Relaxed surfaces of Rb2PdBr6O18 (R-3)

Miller indices refer to the conventional cell with roughly a = 11.2 Å, c = 11.3 Å. A slab's termination, or an adsorbate's site, needn't be the most stable one. Unless it was free, the lattice is the bulk crystal's, which may come from another functional.

A (10-11) slab (6 Br, 18 O, 1 Pd and 2 Rb atoms), relaxed in r2SCAN with the first 9 atoms held:
27
Lattice="7.6284 0 0 -0.9603 7.5677 0 0 0 22.0549" pbc="T T F"
O 1.78 2.21 8.473
O 6.44 5.157 8.464
O 4.877 2.047 8.785
O 0.442 0.288 9.409
Pd 5.708 6.478 9.775
O 4.305 5.1 10.14
O -0.129 3.341 10.765
O 5.936 0.231 11.085
O 2.968 3.179 11.076
O 0.2 4.327 6.478
O 3.8 0.678 6.81
O 0.15 0.972 6.803
Rb 3.637 4.169 7.347
Br 0.106 5.689 7.364
Br 0.252 1.675 8.255
O 1.434 5.736 8.32
O 4.526 7.039 8.266
Br 4.129 0.635 8.395
Br 0.62 4.757 11.139
O 2.351 7.228 11.192
Br 4.499 3.706 11.288
O -0.736 5.917 11.28
Rb 1.113 1.217 12.199
Br 3.667 7.258 12.165
O 4.614 4.401 12.743
O 0.967 4.724 12.721
O 4.525 1.04 13.067

A (10-11) slab with CO added as an adsorbate (6 Br, 1 C, 19 O, 1 Pd and 2 Rb atoms), relaxed in r2SCAN with the first 11 atoms held:
29
Lattice="7.6284 0 0 -0.9603 7.5677 0 0 0 22.0549" pbc="T T F"
O 0.2 4.327 6.483
O 3.8 0.678 6.814
O 0.15 0.972 6.807
Rb 3.637 4.169 7.352
Br 0.106 5.689 7.368
Br 0.252 1.675 8.26
O 1.434 5.736 8.325
O 4.526 7.039 8.271
Br 4.129 0.635 8.4
O 1.78 2.21 8.478
O 6.44 5.157 8.469
O 4.912 2.033 8.764
O 0.409 0.29 9.404
Pd 5.69 6.464 9.789
O 4.312 5.071 10.199
O -0.169 3.358 10.917
O 5.859 0.153 11.128
O 3.005 3.092 11.074
O 2.288 7.171 11.092
Br 0.616 4.78 11.163
Br 4.541 3.609 11.267
O -0.729 5.945 11.294
Br 3.556 7.102 12.125
Rb 1.111 1.168 12.233
O 1.051 4.843 12.724
O 4.703 4.223 12.754
O 4.381 0.812 13.122
C 6.837 2.546 14.666
O 6.251 3.107 15.443

A (10-11) slab with H2O added as an adsorbate (6 Br, 2 H, 19 O, 1 Pd and 2 Rb atoms), relaxed in r2SCAN with the first 11 atoms held:
30
Lattice="7.6284 0 0 -0.9603 7.5677 0 0 0 22.0549" pbc="T T F"
O 0.2 4.327 6.483
O 3.8 0.678 6.814
O 0.15 0.972 6.807
Rb 3.637 4.169 7.352
Br 0.106 5.689 7.368
Br 0.252 1.675 8.26
O 1.434 5.736 8.325
O 4.526 7.039 8.271
Br 4.129 0.635 8.4
O 1.78 2.21 8.478
O 6.44 5.157 8.469
O 4.914 2.033 8.763
O 0.411 0.292 9.407
Pd 5.694 6.464 9.79
O 4.327 5.061 10.209
O -0.164 3.351 10.845
O 5.843 0.145 11.132
O 3.039 3.074 11.088
Br 0.614 4.765 11.139
O 2.281 7.122 11.091
Br 4.574 3.593 11.258
O -0.73 5.934 11.29
Br 3.554 7.058 12.113
Rb 1.129 1.191 12.328
O 1.03 4.786 12.707
O 4.75 4.203 12.751
O 4.335 0.749 13.136
H 5.862 1.78 13.927
H 6.546 3.135 13.864
O 6.726 2.201 14.021

A (10-11) slab (6 Br, 18 O, 1 Pd and 2 Rb atoms), relaxed in r2SCAN with the first 11 atoms held:
27
Lattice="7.6284 0 0 -0.9603 7.5677 0 0 0 22.0549" pbc="T T F"
O 0.2 4.327 6.483
O 3.8 0.678 6.814
O 0.15 0.972 6.807
Rb 3.637 4.169 7.352
Br 0.106 5.689 7.368
Br 0.252 1.675 8.26
O 1.434 5.736 8.325
O 4.526 7.039 8.271
Br 4.129 0.635 8.4
O 1.78 2.21 8.478
O 6.44 5.157 8.469
O 4.914 2.032 8.764
O 0.41 0.292 9.408
Pd 5.69 6.464 9.79
O 4.319 5.066 10.197
O -0.169 3.354 10.93
O 5.854 0.154 11.124
O 3.012 3.087 11.072
O 2.282 7.164 11.067
Br 0.613 4.781 11.159
Br 4.541 3.62 11.289
O -0.737 5.943 11.3
Br 3.544 7.1 12.109
Rb 1.127 1.177 12.236
O 1.071 4.851 12.713
O 4.668 4.258 12.768
O 4.352 0.809 13.104
